Relaxed structures: LaPdNi4

One point defect at a time was put into LaPdNi4: Ni vacancy (8-fold site); Ni vacancy (11-fold site). The perfect cell has 36 atoms. Its lattice was held, and the atoms relaxed.

LaPdNi4 (Cmmm), spin-polarized, relaxed in r2SCAN:
{"group": "Cmmm", "cell": {"a": 4.874, "b": 9.157, "c": 4.002}, "sites": [["La", "2a", 0, 0, 0], ["Ni", "4f", 0.25, 0.25, 0.5], ["Ni", "4i", 0, 0.3116, 0], ["Pd", "2c", 0, 0.5, 0.5]]}

LaPdNi4 (Cmmm), spin-polarized, relaxed in PBEsol:
{"group": "Cmmm", "cell": {"a": 4.835, "b": 9.052, "c": 3.982}, "sites": [["La", "2a", 0, 0, 0], ["Ni", "4f", 0.25, 0.25, 0.5], ["Ni", "4i", 0, 0.3112, 0], ["Pd", "2c", 0, 0.5, 0.5]]}

LaPdNi4 (Cmmm), spin-polarized, relaxed in r2SCAN+rVV10:
{"group": "Cmmm", "cell": {"a": 4.851, "b": 9.119, "c": 3.987}, "sites": [["La", "2a", 0, 0, 0], ["Ni", "4f", 0.25, 0.25, 0.5], ["Ni", "4i", 0, 0.3121, 0], ["Pd", "2c", 0, 0.5, 0.5]]}

A neutral Ni vacancy (11-fold site) in LaPdNi4 (Cmmm), 36-atom cell, spin-polarized, relaxed in r2SCAN:
{"group": "Amm2", "cell": {"a": 8.004, "b": 14.622, "c": 9.157}, "sites": [["La", "2a", 0, 0, 0.315], ["La", "2b", 0.5, 0, 0.3315], ["La", "4d", 0, 0.1577, 0.8439], ["La", "4e", 0.5, 0.1675, 0.8324], ["Ni", "2a", 0, 0, 0.6383], ["Ni", "2b", 0.5, 0, 0.0213], ["Ni", "2b", 0.5, 0, 0.6399], ["Ni", "4d", 0, 0.1653, 0.5217], ["Ni", "4d", 0, 0.1739, 0.1527], ["Ni", "4e", 0.5, 0.1659, 0.5222], ["Ni", "4e", 0.5, 0.1663, 0.1426], ["Ni", "8f", 0.2481, 0.0829, 0.084], ["Ni", "8f", 0.2493, 0.0831, 0.5818], ["Ni", "8f", 0.25, 0.2496, 0.584], ["Pd", "4c", 0.2559, 0, 0.8334], ["Pd", "8f", 0.2492, 0.1674, 0.3337]]}

A neutral Ni vacancy (11-fold site) in LaPdNi4 (Cmmm), 36-atom cell, spin-polarized, relaxed in PBEsol:
{"group": "Amm2", "cell": {"a": 7.964, "b": 14.504, "c": 9.052}, "sites": [["La", "2a", 0, 0, 0.3173], ["La", "2b", 0.5, 0, 0.3322], ["La", "4d", 0, 0.1577, 0.8434], ["La", "4e", 0.5, 0.1671, 0.8321], ["Ni", "2a", 0, 0, 0.6387], ["Ni", "2b", 0.5, 0, 0.0243], ["Ni", "2b", 0.5, 0, 0.6374], ["Ni", "4d", 0, 0.1662, 0.5209], ["Ni", "4d", 0, 0.1744, 0.1539], ["Ni", "4e", 0.5, 0.1652, 0.1418], ["Ni", "4e", 0.5, 0.1657, 0.5226], ["Ni", "8f", 0.2453, 0.083, 0.0834], ["Ni", "8f", 0.2488, 0.0832, 0.5822], ["Ni", "8f", 0.2506, 0.2496, 0.5839], ["Pd", "4c", 0.256, 0, 0.8336], ["Pd", "8f", 0.2498, 0.1674, 0.3334]]}

A neutral Ni vacancy (11-fold site) in LaPdNi4 (Cmmm), 36-atom cell, spin-polarized, relaxed in r2SCAN+rVV10:
{"group": "Amm2", "cell": {"a": 7.973, "b": 14.552, "c": 9.119}, "sites": [["La", "2a", 0, 0, 0.3153], ["La", "2b", 0.5, 0, 0.3317], ["La", "4d", 0, 0.1578, 0.8438], ["La", "4e", 0.5, 0.1674, 0.8323], ["Ni", "2a", 0, 0, 0.6387], ["Ni", "2b", 0.5, 0, 0.0212], ["Ni", "2b", 0.5, 0, 0.6406], ["Ni", "4d", 0, 0.1654, 0.5212], ["Ni", "4d", 0, 0.1738, 0.1531], ["Ni", "4e", 0.5, 0.166, 0.1429], ["Ni", "4e", 0.5, 0.166, 0.5218], ["Ni", "8f", 0.2473, 0.0828, 0.0838], ["Ni", "8f", 0.2493, 0.0831, 0.5818], ["Ni", "8f", 0.2501, 0.2496, 0.584], ["Pd", "4c", 0.2554, 0, 0.8335], ["Pd", "8f", 0.2495, 0.1674, 0.3337]]}
